Relaxed structures from a DFT study of Gd on Ge's site in GeSi3 (P-4m2)

They can include metastable forms and reference structures, such as a clean host or a free molecule. Learned potentials proposed many of the starting structures, and made any amorphous part.

A periodic cell (GdGe11Si36, net moment 1 μB), relaxed in DD-RSH-CAM:
48
Lattice="-3.8855 -7.7711 -5.4926 3.8855 -7.7711 5.4926 -7.7711 3.8855 5.4926" pbc="T T T"
Gd -3.521 -7.312 -4.784
Si -1.981 -9.772 -2.766
Si -5.916 -5.865 -2.746
Si -1.953 -7.792 -1.466
Si -1.982 -11.702 -1.442
Si -5.827 -7.83 -1.439
Si -5.871 -3.905 -1.413
Si -1.93 -3.831 -1.361
Ge -3.875 -7.779 -0.051
Ge -7.87 -3.907 -0.059
Ge -3.911 -3.913 -0.004
Si -3.862 -9.717 1.33
Si -7.788 -1.949 1.334
Si 0.023 -9.76 1.393
Si -7.82 -5.851 1.361
Si -3.901 -5.86 1.38
Si 0.011 -5.887 1.388
Si -3.91 -1.949 1.358
Si -0.072 -2.159 1.457
Si -0.022 -12.602 2.065
Si -5.799 -9.733 2.64
Si -1.948 -9.752 2.708
Si -1.949 -5.862 2.715
Si -5.862 -5.843 2.695
Si -5.853 -1.966 2.699
Si 1.967 -9.677 2.782
Si 1.944 -5.897 2.752
Si -2.002 -2.027 2.755
Si -9.628 -1.875 2.804
Si -5.89 -11.674 3.918
Si -5.797 -7.808 3.994
Si -1.915 -7.808 4.046
Si -5.843 -3.909 4.039
Si -5.832 -0.024 4.028
Si -1.991 -3.95 4.093
Si 2.166 -7.769 4.191
Ge -7.759 -7.811 5.361
Ge -3.881 -7.784 5.435
Ge 0.075 -7.809 5.392
Ge -7.775 -3.917 5.46
Ge -3.926 -3.929 5.489
Ge -0.022 -3.913 5.467
Ge -7.742 -0.074 5.467
Ge -3.906 -0.027 5.452
Si -0.028 -5.889 6.814
Si -3.917 -5.875 6.873
Si -3.906 -1.965 6.864
Si -1.945 -5.871 8.166

A periodic cell (GdGe11Si36, charge -1), relaxed in DD-RSH-CAM:
48
Lattice="-3.8855 -7.7711 -5.4926 3.8855 -7.7711 5.4926 -7.7711 3.8855 5.4926" pbc="T T T"
Gd -3.54 -7.137 -4.868
Si -5.894 -5.91 -2.767
Si -1.983 -9.796 -2.747
Si -1.942 -7.815 -1.46
Si -1.958 -11.732 -1.447
Si -5.84 -7.854 -1.442
Si -5.851 -3.944 -1.435
Si -1.946 -3.851 -1.37
Ge -3.878 -7.78 -0.058
Ge -7.85 -3.915 -0.063
Ge -3.918 -3.919 0.01
Ge 0.006 -3.866 0.007
Si -3.855 -9.725 1.319
Si -7.792 -1.964 1.34
Si 0.024 -9.754 1.376
Si -7.828 -5.854 1.37
Si -3.905 -5.867 1.39
Si 0.001 -5.839 1.359
Si -0.056 -2.002 1.447
Si -3.898 -1.95 1.372
Si -0.019 -12.474 2.205
Si -5.787 -9.749 2.636
Si -1.94 -9.776 2.701
Si -5.868 -5.857 2.702
Si -1.946 -5.887 2.716
Si 1.929 -5.91 2.73
Si -5.85 -1.965 2.703
Si 1.952 -9.695 2.771
Si -1.981 -2.052 2.764
Si -9.636 -1.906 2.807
Si -5.88 -11.697 3.914
Si -5.809 -7.827 3.998
Si -1.921 -7.835 4.045
Si -5.846 -3.912 4.036
Si -5.854 -0.021 4.045
Si -1.989 -3.976 4.088
Si 2.148 -7.779 4.155
Ge -7.757 -7.819 5.396
Ge -3.888 -7.794 5.441
Ge 0.073 -7.824 5.383
Ge -7.776 -3.898 5.467
Ge -3.925 -3.938 5.486
Ge -0.01 -3.927 5.46
Ge -3.914 -0.029 5.457
Si -0.016 -5.906 6.808
Si -3.92 -5.88 6.876
Si -3.904 -1.972 6.862
Si -1.934 -5.885 8.157

A periodic cell (GdGe11Si36, charge -2, net moment 1 μB), relaxed in DD-RSH-CAM:
48
Lattice="-3.8855 -7.7711 -5.4926 3.8855 -7.7711 5.4926 -7.7711 3.8855 5.4926" pbc="T T T"
Gd -3.633 -7.017 -4.802
Si -1.999 -9.785 -2.771
Si -5.869 -5.943 -2.772
Si -1.959 -11.719 -1.464
Si -1.959 -7.807 -1.484
Si -5.851 -7.859 -1.442
Si -5.835 -3.954 -1.446
Si -1.936 -3.836 -1.385
Ge -3.885 -7.796 -0.06
Ge -7.845 -3.938 -0.078
Ge -3.9 -3.914 0.004
Ge 0.006 -3.872 0.01
Si -3.871 -9.736 1.329
Si -7.78 -1.989 1.339
Si 0.028 -9.761 1.374
Si -7.823 -5.867 1.37
Si -3.898 -5.869 1.378
Si -0.006 -5.849 1.355
Si -3.875 -1.959 1.381
Si -0.03 -1.938 1.357
Si 0.007 -12.41 2.207
Si -5.795 -9.793 2.673
Si -1.941 -9.775 2.7
Si -5.854 -5.86 2.689
Si -1.949 -5.889 2.718
Si 1.91 -5.926 2.746
Si -5.834 -1.971 2.699
Si -1.928 -2.041 2.734
Si 1.952 -9.678 2.763
Si -9.615 -1.894 2.801
Si -5.953 -11.72 4.004
Si -5.803 -7.829 3.977
Si -1.926 -7.837 4.049
Si -5.848 -3.919 4.036
Si -1.982 -3.963 4.072
Si -5.848 -0.031 4.051
Si 2.146 -7.782 4.169
Ge -7.747 -7.794 5.369
Ge -3.895 -7.812 5.442
Ge 0.067 -7.825 5.395
Ge -7.794 -3.905 5.458
Ge -3.919 -3.946 5.483
Ge -0.004 -3.938 5.46
Ge -3.91 -0.057 5.478
Si -0.015 -5.908 6.834
Si -3.917 -5.888 6.875
Si -3.915 -1.995 6.888
Si -1.94 -5.872 8.182
